Relaxed structures from a DFT study of the reaction Si-F + HBr → Si-Br + HF of one molecule with one Si-F bond in fluorosilicate glass (SiOF) with 7% F (modelled as Si36F8O68)

They can include metastable forms, forms that only their symmetry keeps from distorting, and reference structures, such as a clean host or a free molecule. Many lattices were held, and may come from another functional. Learned potentials proposed many of the starting structures, and made any amorphous part.

A cell of the film with the gas or its products, at a minimum along the reaction's path (1 Br, 8 F, 1 H, 68 O and 36 Si atoms), relaxed in r2SCAN+rVV10:
114
Lattice="11.9523 0.2526 0.0195 0.2552 12.1574 0.1109 0.0205 0.1107 12.0461" pbc="T T T"
Si 3.58 1.259 0.069
O 8.928 10.17 0.187
F 4.348 6.918 0.351
O 1.072 8.742 0.628
O 7.909 6.325 0.942
Si 7.479 10.102 0.911
O 9.351 1.117 1.002
O 3.9 10.452 1.024
O 10.559 8.237 1.085
O 3.381 0.799 1.626
O 7.413 8.739 1.761
Si 11.92 8.773 1.808
O 7.262 11.322 1.947
Si 3.398 11.417 2.234
Si 7.602 7.22 2.254
Si 9.814 1.116 2.544
O 11.512 10.195 2.471
O 11.351 0.65 2.637
O 1.86 11.145 2.603
O 0.605 7.549 2.903
O 6.214 6.764 2.959
O 9.624 2.573 3.205
Si 0.352 11.169 3.157
H 2.583 2 3.271
O 8.79 7.118 3.344
F 3.375 4.542 3.47
Si 7.695 11.592 3.477
O 9.163 12.238 3.51
O 4.258 11.131 3.561
F 6.384 0.439 3.974
O 4.447 8.55 3.98
Si 5.494 7.345 4.287
O 7.719 10.239 4.346
Br 1.769 1.88 4.441
O 11.062 6.255 4.387
Si 0.231 7.152 4.422
O 8.974 4.752 4.453
Si 9.458 6.271 4.542
Si 9.11 3.167 4.609
Si 4.254 9.997 4.703
O 12.175 11.223 4.777
Si 4.049 4.684 4.893
O 7.628 2.632 4.981
O 5.124 3.498 5.041
O 4.738 6.131 5.007
O 1.505 6.589 5.232
O 11.573 8.683 5.214
O 6.629 7.991 5.259
Si 6.923 9.553 5.582
O 2.895 10.006 5.556
O 5.483 10.281 5.72
O 10.109 2.747 5.804
Si 6.467 3.267 5.89
Si 11.696 10.147 5.883
O 9.102 6.922 5.974
O 2.954 4.596 6.073
F 6.955 4.689 6.424
Si 1.829 5.656 6.512
O 10.256 10.549 6.491
O 0.039 1.076 6.898
O 7.761 9.737 6.927
O 0.526 4.903 7.071
O 0.821 9.851 7.079
Si 2.393 10.25 7.07
Si 10.608 2.134 7.201
O 6.197 2.357 7.181
O 2.517 11.817 7.47
Si 9.206 6.994 7.575
Si 9.228 9.922 7.575
F 2.384 6.587 7.665
Si 1.324 0.862 7.858
O 9.503 1.168 7.864
F 2.195 2.182 7.893
O 9.741 8.454 8.028
O 10.181 5.863 8.147
O 3.271 9.358 8.086
O 10.932 3.343 8.235
F 7.764 6.789 8.188
Si 11.428 4.871 8.279
Si 6.575 2.294 8.741
O 9.089 10.917 8.831
Si 8.727 0.337 9.026
O 7.17 0.815 9.054
O 7.751 3.368 9.136
O 0.738 0.585 9.325
O 5.271 2.696 9.618
F 0.174 4.857 9.654
Si 3.302 8.978 9.655
O 4.03 7.554 9.894
O 1.757 8.986 10.148
O 9.383 0.582 10.474
O 4.114 10.119 10.461
Si 8.107 3.898 10.638
O 8.505 5.451 10.619
O 4.695 5.101 10.682
Si 0.821 0.578 10.932
Si 4.897 6.686 10.94
O 6.457 7.102 10.892
O 11.166 9.609 10.914
Si 5.22 3.598 10.977
O 8.987 7.96 11.056
O 9.361 3.102 11.24
Si 0.788 9.605 11.271
O 4.575 0.282 11.397
O 2.154 1.34 11.406
Si 7.96 6.752 11.39
O 6.753 3.683 11.534
O 1.069 11.185 11.499
Si 9.909 1.627 11.582
O 11.519 1.622 11.575
Si 4.804 10.828 11.722
Si 9.922 9.049 11.802
O 6.31 10.269 11.87
O 4.25 2.842 12.026

A cell of the film with the gas or its products, at a minimum along the reaction's path (1 Br, 8 F, 1 H, 68 O and 36 Si atoms), relaxed in r2SCAN+rVV10:
114
Lattice="11.9523 0.2526 0.0195 0.2552 12.1574 0.1109 0.0205 0.1107 12.0461" pbc="T T T"
O 4.273 2.692 0.079
Si 3.603 1.232 0.191
O 8.889 10.13 0.238
Br 1.349 5.02 0.437
F 4.402 6.87 0.449
O 1.068 8.788 0.702
O 9.399 1.02 1.039
O 7.923 6.261 0.999
Si 7.45 10.04 0.98
O 3.864 10.426 1.124
O 10.558 8.251 1.169
H 2.221 5.235 1.545
O 3.435 0.778 1.746
O 7.412 8.67 1.822
Si 11.921 8.796 1.878
O 7.234 11.251 2.029
Si 7.601 7.15 2.308
Si 3.405 11.41 2.34
Si 9.796 1.065 2.597
O 11.513 10.217 2.55
O 1.859 11.194 2.724
O 11.35 0.674 2.786
O 6.21 6.683 3
O 0.62 7.579 2.972
O 9.527 2.532 3.209
F 3.508 4.412 3.286
Si 0.349 11.177 3.26
O 8.78 7.044 3.406
Si 7.695 11.508 3.553
O 9.163 12.162 3.553
O 4.251 11.069 3.665
O 4.44 8.472 4.023
F 6.406 0.354 4.086
Si 5.472 7.252 4.322
O 11.081 6.243 4.425
O 7.718 10.143 4.409
Si 0.234 7.155 4.48
O 9.027 4.694 4.556
Si 9.478 6.225 4.604
Si 9.105 3.102 4.653
Si 4.038 4.558 4.772
Si 4.248 9.905 4.774
O 12.188 11.206 4.878
O 5.118 3.4 5.032
O 4.67 6.024 4.98
O 7.628 2.595 5.067
O 1.514 6.6 5.285
O 6.604 7.881 5.314
O 11.558 8.668 5.281
Si 6.919 9.443 5.64
O 2.89 9.892 5.632
O 10.14 2.602 5.782
O 2.807 4.397 5.799
O 5.48 10.172 5.792
Si 6.44 3.237 5.93
O 9.127 6.89 6.031
Si 11.692 10.122 5.968
F 6.881 4.691 6.414
Si 1.862 5.529 6.443
O 10.247 10.517 6.569
O 0.06 0.979 6.931
O 7.766 9.623 6.98
O 0.548 4.859 7.071
Si 2.395 10.172 7.143
Si 10.629 2.041 7.205
O 6.162 2.369 7.246
O 0.815 9.802 7.165
O 2.546 11.748 7.501
F 2.635 6.296 7.59
Si 9.236 6.947 7.633
Si 9.22 9.863 7.639
F 2.26 2.14 7.736
Si 1.38 0.831 7.852
O 9.519 1.1 7.896
O 9.762 8.407 8.1
O 10.939 3.285 8.201
O 10.223 5.817 8.187
F 7.799 6.721 8.248
O 3.261 9.286 8.173
Si 11.455 4.803 8.276
Si 6.573 2.274 8.796
O 9.048 10.866 8.882
Si 8.723 0.293 9.06
O 7.173 0.791 9.076
O 7.759 3.337 9.192
O 0.872 0.676 9.361
O 5.281 2.657 9.697
F 0.216 4.743 9.651
Si 3.286 8.922 9.748
O 4.033 7.511 9.995
O 1.733 8.905 10.217
O 9.387 0.537 10.505
O 4.065 10.083 10.558
Si 8.125 3.856 10.697
O 8.536 5.405 10.675
O 4.714 5.058 10.762
O 6.478 7.053 10.949
Si 0.869 0.582 10.965
Si 4.915 6.639 11.023
O 11.152 9.593 10.98
Si 5.239 3.556 11.059
O 9.007 7.911 11.129
O 9.368 3.045 11.3
Si 0.778 9.588 11.315
Si 7.98 6.701 11.449
O 4.569 0.24 11.492
O 2.17 1.317 11.544
O 1.084 11.169 11.46
Si 9.928 1.569 11.618
O 11.535 1.588 11.584
O 6.778 3.648 11.6
Si 4.766 10.787 11.818
Si 9.913 9.027 11.871
O 6.264 10.199 11.959

A cell of the film with the gas or its products, at a minimum along the reaction's path (1 Br, 8 F, 1 H, 68 O and 36 Si atoms), relaxed in r2SCAN+rVV10:
114
Lattice="11.9523 0.2526 0.0195 0.2552 12.1574 0.1109 0.0205 0.1107 12.0461" pbc="T T T"
Si 3.545 1.273 0.181
O 8.808 10.176 0.203
F 4.323 6.967 0.404
O 0.989 8.83 0.67
O 9.333 1.057 1.022
O 7.859 6.306 0.972
Si 7.373 10.08 0.951
O 10.482 8.309 1.145
O 3.777 10.477 1.095
O 3.421 0.823 1.744
O 7.347 8.713 1.798
Si 11.846 8.854 1.853
O 7.159 11.29 2.002
F 6.384 2.339 2.204
Si 7.532 7.19 2.283
Si 3.34 11.459 2.321
O 11.45 10.279 2.521
Si 9.713 1.128 2.581
O 1.788 11.278 2.7
O 11.266 0.731 2.781
Br 3.143 4.418 2.752
O 0.538 7.625 2.94
H 5.999 1.958 2.969
O 6.139 6.729 2.971
O 9.465 2.596 3.194
Si 0.278 11.239 3.24
O 8.709 7.087 3.383
Si 7.619 11.554 3.521
O 9.069 12.235 3.543
O 4.181 11.093 3.642
F 6.297 0.393 4.048
O 4.362 8.497 4.008
Si 5.408 7.287 4.3
O 11.008 6.284 4.396
O 7.638 10.204 4.394
Si 0.163 7.195 4.45
Si 9.02 3.153 4.634
O 8.944 4.746 4.555
Si 9.406 6.273 4.585
Si 3.951 4.609 4.763
Si 4.169 9.931 4.753
O 12.119 11.25 4.856
O 7.537 2.644 5.038
O 5.033 3.434 5.02
O 4.636 6.056 4.986
O 11.483 8.711 5.248
O 1.439 6.643 5.262
O 6.544 7.928 5.281
Si 6.843 9.488 5.619
O 2.807 9.928 5.603
O 10.044 2.645 5.772
O 5.399 10.205 5.773
Si 6.361 3.29 5.919
O 2.779 4.479 5.87
Si 11.615 10.163 5.94
O 9.063 6.945 6.011
F 6.805 4.739 6.406
Si 1.783 5.602 6.45
O 10.169 10.561 6.539
O 11.912 1.264 6.952
O 7.69 9.669 6.958
O 0.469 4.91 7.055
O 0.734 9.839 7.141
Si 2.312 10.218 7.112
Si 10.537 2.09 7.196
O 6.094 2.408 7.227
O 2.457 11.794 7.462
F 2.179 2.192 7.643
F 2.497 6.415 7.604
Si 9.166 6.997 7.614
Si 9.145 9.911 7.614
Si 1.306 0.885 7.817
O 9.422 1.155 7.887
O 9.691 8.458 8.08
O 3.186 9.343 8.144
O 10.86 3.335 8.185
O 10.148 5.867 8.175
F 7.726 6.773 8.223
Si 11.381 4.853 8.265
Si 6.496 2.322 8.78
O 8.968 10.914 8.857
Si 8.632 0.338 9.047
O 7.082 0.834 9.069
O 7.691 3.376 9.169
O 0.859 0.765 9.348
F 0.146 4.789 9.637
O 5.202 2.723 9.669
Si 3.214 8.968 9.714
O 3.975 7.562 9.947
O 1.662 8.933 10.19
O 9.299 0.572 10.491
O 3.984 10.129 10.532
O 8.479 5.447 10.649
Si 8.051 3.902 10.674
O 4.612 5.117 10.756
Si 0.802 0.628 10.948
O 6.414 7.087 10.917
O 11.076 9.633 10.947
Si 5.158 3.617 11.035
Si 4.847 6.698 10.992
O 8.938 7.954 11.102
O 9.285 3.082 11.285
Si 0.703 9.627 11.279
Si 7.915 6.74 11.422
O 1.005 11.208 11.407
O 4.494 0.283 11.46
O 11.454 1.627 11.546
O 2.083 1.343 11.593
Si 9.847 1.607 11.598
O 6.695 3.723 11.564
Si 9.837 9.075 11.842
Si 4.686 10.831 11.792
O 6.18 10.236 11.939
O 4.191 2.856 12.074

A cell of the film after the reaction, with the volatile product taken out (1 Br, 7 F, 68 O and 36 Si atoms), relaxed in r2SCAN+rVV10:
112
Lattice="11.9523 0.2526 0.0195 0.2552 12.1574 0.1109 0.0205 0.1107 12.0461" pbc="T T T"
Si 3.525 1.242 0.143
O 8.829 10.145 0.207
F 4.298 6.919 0.399
O 0.999 8.77 0.669
O 9.323 1.032 1.03
O 7.863 6.279 0.988
Si 7.391 10.062 0.954
O 10.49 8.263 1.145
O 3.798 10.446 1.088
O 3.364 0.795 1.701
O 7.349 8.691 1.793
Si 11.854 8.809 1.854
O 7.185 11.273 2.003
Si 7.535 7.174 2.293
Si 3.342 11.43 2.305
O 11.456 10.239 2.51
Si 9.733 1.084 2.586
O 1.798 11.213 2.697
O 11.288 0.694 2.762
Br 3.091 4.397 2.789
O 0.543 7.588 2.948
O 6.142 6.709 2.979
O 9.47 2.552 3.196
Si 0.287 11.195 3.231
O 8.711 7.079 3.396
Si 7.636 11.525 3.531
O 9.103 12.182 3.547
O 4.196 11.091 3.626
O 4.374 8.495 4.001
F 6.341 0.365 4.062
Si 5.404 7.273 4.304
O 11.008 6.254 4.403
O 7.659 10.156 4.382
O 8.942 4.721 4.521
Si 0.16 7.168 4.459
Si 9.015 3.13 4.628
Si 9.405 6.247 4.588
Si 4.187 9.933 4.742
Si 3.933 4.598 4.789
O 12.119 11.218 4.847
O 7.528 2.63 5.009
O 5.012 3.427 5.042
O 4.615 6.051 4.983
O 11.47 8.685 5.246
O 1.432 6.629 5.286
O 6.539 7.903 5.292
Si 6.855 9.464 5.613
O 2.827 9.932 5.596
O 10.029 2.639 5.782
O 5.42 10.2 5.76
Si 6.355 3.258 5.905
O 2.776 4.475 5.913
Si 11.619 10.136 5.938
O 9.062 6.896 6.024
F 6.811 4.702 6.405
Si 1.774 5.596 6.481
O 10.182 10.541 6.55
O 11.916 1.262 6.928
O 7.7 9.645 6.954
O 0.458 4.901 7.081
O 0.75 9.807 7.127
Si 2.324 10.201 7.106
Si 10.536 2.074 7.196
O 6.113 2.365 7.213
O 2.453 11.778 7.467
F 2.476 6.418 7.636
Si 9.162 6.968 7.626
Si 9.152 9.885 7.616
Si 1.278 0.847 7.834
F 2.153 2.162 7.756
O 9.432 1.128 7.891
O 9.695 8.43 8.079
O 3.199 9.326 8.137
O 10.859 3.31 8.196
O 10.137 5.84 8.206
F 7.721 6.756 8.236
Si 11.373 4.829 8.288
Si 6.502 2.291 8.768
O 8.972 10.886 8.861
Si 8.642 0.31 9.05
O 7.091 0.808 9.076
O 7.688 3.352 9.17
O 0.759 0.655 9.337
O 5.202 2.693 9.649
F 0.138 4.757 9.662
Si 3.227 8.947 9.707
O 3.98 7.536 9.941
O 1.676 8.924 10.187
O 9.308 0.542 10.495
O 4.008 10.1 10.525
Si 8.045 3.866 10.678
O 4.624 5.087 10.74
O 8.461 5.414 10.665
Si 0.78 0.579 10.943
O 6.409 7.066 10.94
O 11.088 9.592 10.949
Si 5.154 3.582 11.017
Si 4.843 6.669 10.99
O 8.939 7.92 11.107
O 9.28 3.05 11.29
Si 0.713 9.59 11.289
O 4.501 0.258 11.449
Si 7.911 6.713 11.437
O 2.087 1.321 11.502
O 1.006 11.172 11.456
Si 9.846 1.576 11.607
O 11.455 1.595 11.571
O 6.688 3.664 11.57
Si 9.847 9.037 11.844
Si 4.705 10.806 11.785
O 6.205 10.226 11.934
O 4.19 2.822 12.063

A cell of the film with the gas or its products, at a minimum along the reaction's path (1 Br, 8 F, 1 H, 68 O and 36 Si atoms), relaxed in r2SCAN+rVV10:
114
Lattice="12.0532 0.0236 -0.2607 0.0233 12.0602 -0.1696 -0.2632 -0.1715 11.6149" pbc="T T T"
Si 4.095 11.218 -0.065
O 3.273 7.248 0.007
O 10.95 2.543 0.142
O 11.063 8.587 0.428
O 8.969 0.851 0.488
O 5.583 10.972 0.545
O 7.121 7.111 0.554
O 3.483 2.496 0.906
O 3.156 11.999 0.995
Si 4.615 3.654 1.08
Si 9.911 1.93 1.238
O 3.89 5.055 1.297
Si 3.314 6.544 1.448
Si 2.926 1.349 1.912
O 8.924 3.046 1.855
O 1.796 6.58 1.972
Si 7.857 7.039 1.99
Si 10.635 8.46 1.982
O 9.069 8.097 2.064
Si 6.081 11.21 2.054
O 8.446 5.558 2.221
O 1.379 1.554 2.271
F 7.454 10.465 2.259
O 10.804 1.268 2.392
O 5.495 3.254 2.396
O 6.268 0.718 2.538
O 4.248 7.294 2.54
O 11.496 7.272 2.671
O 10.95 9.884 2.687
Si 8.899 4.218 2.965
O 4.928 10.6 2.987
O 6.775 7.324 3.154
O 3.831 1.425 3.277
Si 5.394 1.884 3.263
Si 0.879 6.6 3.289
Si 0.207 1.314 3.352
O 10.364 4.338 3.607
O 0.773 5.066 3.777
Si 5.291 7.291 3.777
O 0.412 11.926 3.869
Si 11.478 10.71 3.974
O 7.884 3.85 4.173
O 2.702 9.767 4.209
Si 11.799 4.113 4.281
Si 4.293 10.028 4.336
O 0.218 2.549 4.405
O 1.567 7.439 4.488
O 6.016 2.109 4.738
O 5.024 8.619 4.664
O 5.101 6.036 4.797
O 10.209 11.326 4.763
O 8.605 1.406 4.892
Si 7.519 2.591 5.098
Si 1.678 8.912 5.146
O 0.257 9.674 5.177
Br 8.648 7.35 5.425
F 7.334 10.253 5.506
O 4.523 11.098 5.513
Si 9.567 0.466 5.794
O 11.75 4.546 5.839
F 11.637 7.143 6.264
F 10.724 1.368 6.386
Si 4.858 5.827 6.386
H 9.502 7.665 6.517
F 7.549 2.98 6.629
O 3.755 4.636 6.638
O 2.223 8.781 6.657
O 8.761 11.923 6.865
Si 7.588 10.825 6.965
O 6.226 5.438 7.135
Si -0.001 5.714 7.134
O 4.269 7.16 7.07
Si 4.689 11.148 7.11
O 1.569 5.853 7.469
O 6.227 11.54 7.454
Si 3.437 8.403 7.653
Si 2.669 4.726 7.83
O 4.41 9.696 7.762
O 3.666 0.211 7.857
O 8.033 9.619 7.943
O 1.835 3.377 8.14
O 11.216 5.497 8.211
O 8.582 5.442 8.269
Si 6.994 5.265 8.539
F 3.465 5.142 9.144
O 2.92 8.051 9.141
O 6.666 3.824 9.186
Si 9.92 5.484 9.163
Si 3.599 0.914 9.308
O 4.548 2.223 9.293
O 11.747 2.423 9.264
Si 1.269 2.693 9.5
Si 8.435 9.77 9.514
O 6.581 6.406 9.596
O 2.078 1.32 9.683
O 9.284 1.593 9.696
O 10.004 9.422 9.72
O 8.092 11.297 9.884
Si 5.847 2.781 10.088
O 9.946 4.167 10.079
O 9.967 6.794 10.113
Si 10.429 2.636 10.176
F 0.151 8.077 10.163
O 4.114 11.909 10.227
O 7.628 8.727 10.421
O 6.775 1.514 10.473
Si 10.729 8.18 10.465
Si 8.188 0.75 10.563
Si 3.503 8.237 10.635
O 5.11 8.24 10.629
F 1.554 3.712 10.686
Si 6.554 7.561 10.708
O 3.058 9.681 11.211
O 5.332 3.533 11.422

A cell of the film with the gas or its products, at a minimum along the reaction's path (1 Br, 8 F, 1 H, 68 O and 36 Si atoms), relaxed in r2SCAN+rVV10:
114
Lattice="12.0532 0.0236 -0.2607 0.0233 12.0602 -0.1696 -0.2632 -0.1715 11.6149" pbc="T T T"
Si 4.108 11.209 -0.073
O 3.179 7.242 0.011
O 10.93 2.591 0.15
O 8.973 0.868 0.489
O 7.24 7.046 0.525
O 11.037 8.478 0.462
O 5.601 10.975 0.531
O 3.495 2.489 0.906
O 3.169 11.99 0.986
Si 4.614 3.657 1.091
Si 9.908 1.948 1.246
O 3.884 5.058 1.29
Si 3.264 6.528 1.447
Si 2.935 1.339 1.905
O 8.912 3.037 1.893
O 1.749 6.51 1.984
Si 7.865 7.014 2.013
Si 10.641 8.418 2.022
Si 6.096 11.218 2.04
O 9.071 8.08 2.178
O 1.386 1.546 2.254
O 8.441 5.541 2.295
F 7.476 10.485 2.252
O 10.815 1.275 2.384
O 5.484 3.263 2.416
O 6.27 0.729 2.523
O 4.183 7.298 2.538
O 10.976 9.862 2.677
O 11.497 7.251 2.75
Si 8.904 4.197 3.018
O 4.949 10.598 2.973
O 6.714 7.346 3.084
Si 0.219 1.308 3.341
O 3.832 1.413 3.275
Si 5.391 1.881 3.265
Si 0.889 6.583 3.337
O 10.384 4.31 3.627
Si 5.255 7.289 3.752
O 0.425 11.916 3.85
O 0.79 5.07 3.881
Si 11.502 10.697 3.959
O 7.907 3.815 4.234
O 2.713 9.813 4.22
Si 11.807 4.082 4.325
Si 4.31 10.038 4.326
O 0.244 2.528 4.407
O 1.636 7.462 4.469
O 6.01 2.086 4.744
O 5.011 8.615 4.651
O 10.218 11.298 4.737
O 5.082 6.03 4.772
H 8.79 8.208 4.805
O 8.591 1.354 4.912
Si 7.513 2.545 5.13
Si 1.707 8.926 5.148
O 0.276 9.668 5.172
F 7.414 10.155 5.538
O 4.577 11.1 5.501
Br 8.609 7.098 5.681
Si 9.586 0.429 5.79
O 11.727 4.472 5.893
F 11.671 7.093 6.105
F 10.747 1.341 6.358
Si 4.845 5.82 6.362
O 3.737 4.636 6.618
F 7.527 2.909 6.667
O 2.246 8.797 6.663
O 8.817 11.867 6.875
Si 7.636 10.78 6.985
O 6.21 5.414 7.114
Si -0.016 5.717 7.099
O 4.277 7.158 7.054
Si 4.734 11.143 7.098
O 6.277 11.524 7.43
O 1.554 5.848 7.452
Si 3.464 8.406 7.651
O 3.716 0.211 7.843
Si 2.655 4.727 7.816
O 4.448 9.693 7.754
O 8.049 9.596 7.993
O 1.834 3.374 8.137
O 8.566 5.396 8.225
O 11.196 5.591 8.184
Si 6.979 5.264 8.522
F 3.459 5.15 9.124
Si 9.899 5.508 9.123
O 2.963 8.048 9.142
O 6.64 3.842 9.197
Si 3.608 0.904 9.297
O 4.537 2.228 9.312
O 11.755 2.423 9.278
Si 1.279 2.678 9.494
O 2.077 1.294 9.647
O 6.607 6.444 9.551
Si 8.427 9.785 9.562
O 9.283 1.62 9.7
O 9.991 9.452 9.818
O 8.085 11.322 9.886
O 9.97 4.197 10.046
Si 5.837 2.791 10.1
O 9.888 6.815 10.079
Si 10.431 2.662 10.176
F 0.115 8.051 10.184
O 4.117 11.895 10.214
O 6.774 1.531 10.478
Si 10.694 8.159 10.488
O 7.582 8.77 10.465
Si 8.19 0.773 10.566
F 1.591 3.68 10.688
Si 6.577 7.54 10.724
O 5.1 8.146 10.739
Si 3.497 8.208 10.658
O 3.078 9.668 11.213
O 5.337 3.541 11.44

A cell of the film with the gas or its products, at a minimum along the reaction's path (1 Br, 8 F, 1 H, 68 O and 36 Si atoms), relaxed in r2SCAN+rVV10:
114
Lattice="12.0532 0.0236 -0.2607 0.0233 12.0602 -0.1696 -0.2632 -0.1715 11.6149" pbc="T T T"
O 5.769 3.526 -0.121
Si 4.019 11.282 -0.07
O 10.842 2.424 0.05
O 3.158 7.296 0.106
O 8.891 0.697 0.426
O 11.038 8.473 0.426
O 5.544 11.123 0.475
O 7.083 7.174 0.651
O 3.51 2.606 0.971
Si 4.748 3.653 1.107
O 3.104 0.042 1.165
Si 9.833 1.79 1.157
O 4.178 5.139 1.181
Si 3.408 6.512 1.491
O 8.824 2.875 1.8
Si 2.939 1.44 1.942
Si 7.859 6.956 2.049
Si 10.695 8.31 1.991
Si 6.072 11.222 1.99
O 8.342 5.419 2.103
O 1.959 6.278 2.144
F 7.432 10.431 2.109
O 9.143 7.926 2.185
O 10.791 1.159 2.281
O 1.386 1.657 2.274
O 5.555 3.258 2.469
O 6.287 0.695 2.595
O 11.617 7.133 2.611
O 4.324 7.309 2.568
O 11.033 9.729 2.699
Si 8.877 4.107 2.841
O 4.936 10.544 2.904
Si 0.177 1.273 3.267
O 3.855 1.454 3.307
Si 5.432 1.877 3.317
O 10.413 4.297 3.284
O 6.851 7.212 3.285
Si 0.957 6.475 3.381
O 0.463 11.863 3.715
Si 5.339 7.271 3.834
Si 11.532 10.678 3.899
O 0.769 5.015 4.042
O 8.004 3.791 4.167
Si 11.668 4.011 4.242
O 2.76 9.736 4.21
Si 4.352 10.015 4.295
O 0.087 2.448 4.379
O 1.58 7.444 4.517
O 5.1 8.633 4.678
O 10.267 11.315 4.662
O 6.085 2.098 4.781
O 8.67 1.361 4.945
O 5.037 6.056 4.875
Si 7.603 2.562 5.122
Si 1.734 8.911 5.157
O 0.332 9.736 5.204
F 7.458 10.094 5.421
O 4.588 11.115 5.441
Si 9.652 0.393 5.8
O 11.3 4.33 5.787
Br 10.487 7.345 6.001
F 10.805 1.276 6.411
Si 4.706 5.856 6.45
F 7.643 3.02 6.632
O 3.486 4.777 6.611
O 2.194 8.818 6.698
Si 11.575 5.594 6.758
O 8.848 11.774 6.825
H -0.099 10.172 6.874
Si 7.67 10.687 6.88
Si 4.763 11.171 7.041
O 1.115 5.865 7.143
O 4.219 7.225 7.14
O 6.014 5.358 7.242
O 6.328 11.453 7.346
F 11.602 10.645 7.365
Si 2.278 4.867 7.679
Si 3.41 8.485 7.717
O 4.397 9.764 7.745
O 3.797 0.29 7.762
O 8.05 9.458 7.849
O 1.573 3.455 8.014
O 11.019 5.269 8.223
O 8.379 5.52 8.348
Si 6.82 5.179 8.627
F 2.904 5.414 9.032
Si 3.519 0.917 9.221
O 11.607 2.373 9.175
O 6.646 3.67 9.166
Si 9.738 5.354 9.199
O 2.887 8.182 9.211
O 1.966 1.306 9.414
O 4.44 2.235 9.388
Si 1.121 2.668 9.357
Si 8.409 9.563 9.431
O 9.215 1.371 9.616
O 9.961 9.207 9.699
O 6.308 6.187 9.783
O 8.043 11.072 9.855
O 9.66 3.974 10.012
Si 10.286 2.491 10.086
Si 5.843 2.635 10.091
O 3.909 11.865 10.142
O 9.941 6.589 10.222
F 0.114 7.866 10.163
O 6.701 1.288 10.346
O 7.56 8.493 10.261
Si 8.123 0.538 10.491
Si 10.697 7.998 10.472
F 1.465 3.59 10.604
O 5.042 8.229 10.738
Si 3.433 8.274 10.733
Si 6.444 7.458 10.765
O 3.01 9.703 11.353

A cell of the film after the reaction, with the volatile product taken out (1 Br, 7 F, 68 O and 36 Si atoms), relaxed in r2SCAN+rVV10:
112
Lattice="12.0532 0.0236 -0.2607 0.0233 12.0602 -0.1696 -0.2632 -0.1715 11.6149" pbc="T T T"
O 5.76 3.545 -0.114
Si 4.029 11.281 -0.062
O 10.841 2.441 0.057
O 3.187 7.292 0.085
O 8.893 0.713 0.426
O 11.036 8.447 0.413
O 5.555 11.126 0.483
O 7.057 7.149 0.666
O 3.514 2.578 0.961
Si 4.731 3.649 1.111
O 3.105 0.02 1.181
Si 9.83 1.808 1.163
O 4.13 5.121 1.191
Si 3.4 6.519 1.481
O 8.814 2.889 1.802
Si 2.931 1.425 1.943
Si 10.686 8.325 1.981
Si 6.078 11.229 2
O 8.324 5.421 2.142
O 1.937 6.331 2.116
Si 7.848 6.959 2.061
F 7.447 10.457 2.119
O 9.134 7.927 2.169
O 10.781 1.182 2.292
O 1.376 1.649 2.261
O 5.536 3.263 2.477
O 6.276 0.706 2.606
O 11.614 7.174 2.639
O 4.327 7.301 2.559
O 11.001 9.769 2.641
Si 8.871 4.106 2.861
O 4.948 10.539 2.91
Si 0.173 1.279 3.269
O 3.837 1.454 3.313
Si 5.411 1.883 3.326
O 10.408 4.298 3.293
O 6.846 7.239 3.296
Si 0.961 6.504 3.379
O 0.447 11.872 3.72
Si 5.33 7.274 3.835
Si 11.524 10.666 3.877
O 0.773 5.028 4.009
O 8.01 3.764 4.189
Si 11.682 4.025 4.231
O 2.753 9.754 4.204
Si 4.343 10.018 4.297
O 0.102 2.462 4.375
O 1.618 7.438 4.525
O 10.244 11.294 4.633
O 5.076 8.628 4.684
O 6.055 2.108 4.794
O 5.038 6.05 4.868
O 8.616 1.319 4.979
Si 7.577 2.547 5.142
Si 1.722 8.924 5.149
O 0.311 9.697 5.134
O 4.597 11.118 5.442
F 7.456 10.017 5.452
Si 9.627 0.349 5.785
O 11.332 4.348 5.78
Br 10.511 7.36 6.015
F 10.791 1.22 6.405
Si 4.709 5.854 6.443
O 3.5 4.765 6.612
F 7.621 3.003 6.653
O 2.206 8.844 6.686
Si 11.602 5.609 6.753
O 8.892 11.681 6.831
Si 7.67 10.637 6.898
Si 4.779 11.169 7.04
O 1.142 5.879 7.146
O 4.214 7.22 7.131
O 6.021 5.365 7.235
O 6.348 11.452 7.335
Si 2.294 4.869 7.68
Si 3.415 8.491 7.7
O 4.417 9.76 7.743
O 3.823 0.29 7.772
O 8.015 9.424 7.9
O 1.574 3.464 8.016
O 11.049 5.267 8.218
O 8.403 5.492 8.301
Si 6.842 5.191 8.611
F 2.925 5.409 9.034
Si 3.534 0.926 9.225
O 11.619 2.37 9.186
O 6.647 3.694 9.177
Si 9.754 5.358 9.17
O 2.893 8.188 9.197
O 1.975 1.308 9.399
O 4.444 2.251 9.388
Si 1.132 2.672 9.358
Si 8.409 9.578 9.47
O 9.22 1.391 9.617
O 9.976 9.242 9.697
O 6.376 6.225 9.761
O 8.048 11.098 9.85
O 9.681 3.994 10.009
Si 10.295 2.507 10.092
Si 5.842 2.658 10.098
F 0.113 7.881 10.144
O 9.927 6.614 10.172
O 3.916 11.886 10.161
O 6.704 1.312 10.35
O 7.597 8.528 10.36
Si 8.125 0.562 10.493
Si 10.697 8.007 10.456
F 1.482 3.587 10.607
O 5.062 8.235 10.708
Si 3.452 8.275 10.713
Si 6.465 7.469 10.78
O 3.028 9.702 11.338
